Relaxed structures: RbZn2I5

In RbZn2I5, every I atom was replaced by Cl or Br. Each began in the structure of RbZn2I5, and the atoms and the lattice relaxed within its symmetry.

RbZn2I5 (C2), relaxed in SOGGA (VASP):
{"group": "C2", "cell": {"a": 12.574, "b": 5.982, "c": 8.371, "beta": 99.37}, "sites": [["I", "2b", 0, 0.9563, 0.5], ["I", "4c", 0.1533, 0.4824, 0.8596], ["I", "4c", 0.1729, 0.4478, 0.3366], ["Rb", "2a", 0, 0.9703, 0], ["Zn", "4c", 0.1598, 0.6804, 0.5937]]}

RbZn2I5 (C2), relaxed in WC (SIESTA):
{"group": "C2", "cell": {"a": 12.582, "b": 5.958, "c": 8.44, "beta": 100.72}, "sites": [["I", "2b", 0, 0.9705, 0.5], ["I", "4c", 0.158, 0.474, 0.8597], ["I", "4c", 0.1688, 0.4537, 0.3311], ["Rb", "2a", 0, 0.9557, 0], ["Zn", "4c", 0.16, 0.6831, 0.5942]]}

RbZn2Cl5 (C2), relaxed in PBEsol (our DFT code):
{"group": "C2", "cell": {"a": 11.085, "b": 5.339, "c": 7.544, "beta": 98.86}, "sites": [["Cl", "2b", 0, 0.932, 0.5], ["Cl", "4c", 0.1538, 0.4974, 0.859], ["Cl", "4c", 0.1738, 0.4385, 0.3512], ["Rb", "2a", 0, 0.0014, 0], ["Zn", "4c", 0.1616, 0.6713, 0.5984]]}

RbZn2Cl5 (C2), relaxed in r2SCAN (our DFT code):
{"group": "C2", "cell": {"a": 11.24, "b": 5.294, "c": 7.591, "beta": 100.4}, "sites": [["Cl", "2b", 0, 0.9378, 0.5], ["Cl", "4c", 0.1563, 0.4883, 0.8543], ["Cl", "4c", 0.1738, 0.4456, 0.3478], ["Rb", "2a", 0, 0.9931, 0], ["Zn", "4c", 0.1623, 0.6746, 0.5981]]}

RbZn2Cl5 (C2), relaxed in SOGGA (VASP):
{"group": "C2", "cell": {"a": 11.012, "b": 5.314, "c": 7.524, "beta": 99.27}, "sites": [["Cl", "2b", 0, 0.9354, 0.5], ["Cl", "4c", 0.1558, 0.494, 0.8585], ["Cl", "4c", 0.1728, 0.4417, 0.3492], ["Rb", "2a", 0, 0.9965, 0], ["Zn", "4c", 0.1622, 0.6722, 0.5986]]}

RbZn2Cl5 (C2), relaxed in WC (SIESTA):
{"group": "C2", "cell": {"a": 11.069, "b": 5.169, "c": 7.572, "beta": 100.87}, "sites": [["Cl", "2b", 0, 0.9559, 0.5], ["Cl", "4c", 0.1593, 0.4801, 0.8575], ["Cl", "4c", 0.1699, 0.453, 0.3391], ["Rb", "2a", 0, 0.9769, 0], ["Zn", "4c", 0.162, 0.6745, 0.5985]]}

RbZn2Br5 (C2), relaxed in PBEsol (our DFT code):
{"group": "C2", "cell": {"a": 11.677, "b": 5.629, "c": 7.864, "beta": 98.84}, "sites": [["Br", "2b", 0, 0.9432, 0.5], ["Br", "4c", 0.1539, 0.4912, 0.8606], ["Br", "4c", 0.173, 0.4428, 0.3432], ["Rb", "2a", 0, 0.9869, 0], ["Zn", "4c", 0.161, 0.6749, 0.5963]]}

RbZn2Br5 (C2), relaxed in r2SCAN (our DFT code):
{"group": "C2", "cell": {"a": 11.836, "b": 5.661, "c": 7.955, "beta": 99.35}, "sites": [["Br", "2b", 0, 0.9411, 0.5], ["Br", "4c", 0.1547, 0.4889, 0.8566], ["Br", "4c", 0.1742, 0.4451, 0.344], ["Rb", "2a", 0, 0.9878, 0], ["Zn", "4c", 0.1614, 0.6754, 0.5959]]}

RbZn2Br5 (C2), relaxed in SOGGA (VASP):
{"group": "C2", "cell": {"a": 11.603, "b": 5.599, "c": 7.846, "beta": 99.33}, "sites": [["Br", "2b", 0, 0.9471, 0.5], ["Br", "4c", 0.156, 0.4879, 0.8597], ["Br", "4c", 0.1718, 0.4456, 0.3412], ["Rb", "2a", 0, 0.9816, 0], ["Zn", "4c", 0.1615, 0.676, 0.596]]}

RbZn2Br5 (C2), relaxed in WC (SIESTA):
{"group": "C2", "cell": {"a": 11.582, "b": 5.528, "c": 7.888, "beta": 100.77}, "sites": [["Br", "2b", 0, 0.9644, 0.5], ["Br", "4c", 0.1611, 0.4769, 0.8594], ["Br", "4c", 0.1675, 0.4535, 0.333], ["Rb", "2a", 0, 0.965, 0], ["Zn", "4c", 0.1617, 0.6787, 0.5958]]}

RbZn2Br5 (C2), held on the lattice of RbZn2I5, relaxed in HSE06 (our DFT code):
{"group": "C2", "cell": {"a": 13.093, "b": 6.278, "c": 8.668, "beta": 95.23}, "sites": [["Br", "2b", 0, 0.8832, 0.5], ["Br", "4c", 0.1456, 0.5349, 0.8339], ["Br", "4c", 0.2001, 0.4533, 0.3723], ["Rb", "2a", 0, 0.9261, 0], ["Zn", "4c", 0.16, 0.681, 0.5859]]}

RbZn2Br5 (C2), held on the lattice of RbZn2I5, relaxed in PBEsol (our DFT code):
{"group": "C2", "cell": {"a": 12.697, "b": 6.016, "c": 8.399, "beta": 98.43}, "sites": [["Br", "2b", 0, 0.904, 0.5], ["Br", "4c", 0.1546, 0.5268, 0.8436], ["Br", "4c", 0.1882, 0.4477, 0.3654], ["Rb", "2a", 0, 0.9305, 0], ["Zn", "4c", 0.1615, 0.6821, 0.5894]]}

RbZn2Br5 (C2), held on the lattice of RbZn2I5, relaxed in r2SCAN (our DFT code):
{"group": "C2", "cell": {"a": 12.896, "b": 6.155, "c": 8.558, "beta": 97.71}, "sites": [["Br", "2b", 0, 0.8948, 0.5], ["Br", "4c", 0.1533, 0.5278, 0.8376], ["Br", "4c", 0.1928, 0.4519, 0.3688], ["Rb", "2a", 0, 0.9288, 0], ["Zn", "4c", 0.1617, 0.6823, 0.5881]]}

RbZn2Br5 (C2), held on the lattice of RbZn2I5, relaxed in SOGGA (VASP):
{"group": "C2", "cell": {"a": 12.591, "b": 5.974, "c": 8.371, "beta": 99.35}, "sites": [["Br", "2b", 0, 0.9098, 0.5], ["Br", "4c", 0.1589, 0.5219, 0.8428], ["Br", "4c", 0.1867, 0.4538, 0.362], ["Rb", "2a", 0, 0.9173, 0], ["Zn", "4c", 0.1626, 0.6847, 0.5896]]}

RbZn2Br5 (C2), held on the lattice of RbZn2I5, relaxed in WC (SIESTA):
{"group": "C2", "cell": {"a": 12.587, "b": 5.952, "c": 8.439, "beta": 100.89}, "sites": [["Br", "2b", 0, 0.9257, 0.5], ["Br", "4c", 0.1635, 0.516, 0.8426], ["Br", "4c", 0.1813, 0.4567, 0.3566], ["Rb", "2a", 0, 0.9012, 0], ["Zn", "4c", 0.1629, 0.6878, 0.5893]]}
